Computed properties of Ca2CdZn2Te5 (I-4m2)

Ca2CdZn2Te5 was modelled from Mg2CdZn2Te5 (I-4m2; itself a constructed crystal) by replacing Mg by Ca.

Our DFT code relaxed the cell in r2SCAN, with our DFT code's soft PAW datasets, plane waves to 500 eV, Gaussian smearing of 0.02 eV. A copy was also relaxed with the hybrid HSE06 (our DFT code) and PBEsol (our DFT code).

Computing times, on virtual CPUs of a shared AMD EPYC server
Method | k-points | One run
r2SCAN (our DFT code) | 5×5×5 | 2.3 min on 1 CPU
PBEsol (our DFT code) | 5×5×5 | 65 s on 1 CPU
MS-PBEl (VASP) | 5×5×5 | not given
r2SCAN+D4 (our DFT code) | 5×5×5 | 77 s on 1 CPU
HSEsol (our DFT code) | 4×4×4 | 2.3 min on 4 CPUs
HSE06 (our DFT code) | 4×4×4 | 2.3 min on 4 CPUs
One run is the wall time to compute the 10-atom cell from scratch, at fixed geometry with those k-points, plus any analysis of its bands, orbitals and charges, which differs between methods. Semilocal runs correct the energies, forces and stresses of HSEsol (our DFT code) and HSE06 (our DFT code) for a coarse k-mesh, and a single run's time leaves them out.

A machine-learned potential finds that this structure, once disturbed, distorts and gains at least 17 meV per atom. Spin-orbit coupling is left out of the properties listed below, though the crystal holds Te. The HSE06 k-mesh is coarse, which can put its gap about 0.05 eV off.

data_Ca2CdZn2Te5
_symmetry_space_group_name_H-M 'I-4m2'
_symmetry_Int_Tables_number 119
_cell_length_a 4.567
_cell_length_b 4.567
_cell_length_c 34.132
_cell_angle_alpha 90
_cell_angle_beta 90
_cell_angle_gamma 90
loop_
_atom_site_label
_atom_site_fract_x
_atom_site_fract_y
_atom_site_fract_z
Ca1 0 0 0.1918
Zn1 0 0 0.4092
Cd1 0 0 0
Te1 0 0.5 0.25
Te2 0 0.5 0.0491
Te3 0.5 0 0.1331

Property | r2SCAN | HSE06 | PBEsol
Band gap (eV) | 1.70 | 2.08 | 1.21
Formation energy (eV/atom) | −0.947 | −0.958 | −0.730
Volume per atom (Å³) | 35.59 | 35.88 | 34.56
Bulk modulus (GPa) | n/a | 36 | n/a
Harmonic-mean electron mass (m_e) | 0.188 | 0.181 | 0.153
Harmonic-mean hole mass (m_e) | 0.54 | 0.53 | 0.43

In r2SCAN the gap is direct; the valence edge is mainly Te p; the conduction edge is mainly Zn s and Te s.

At 0 K, r2SCAN finds a vibration that is very soft or unstable, though HSE06 finds no imaginary vibration at the zone centre.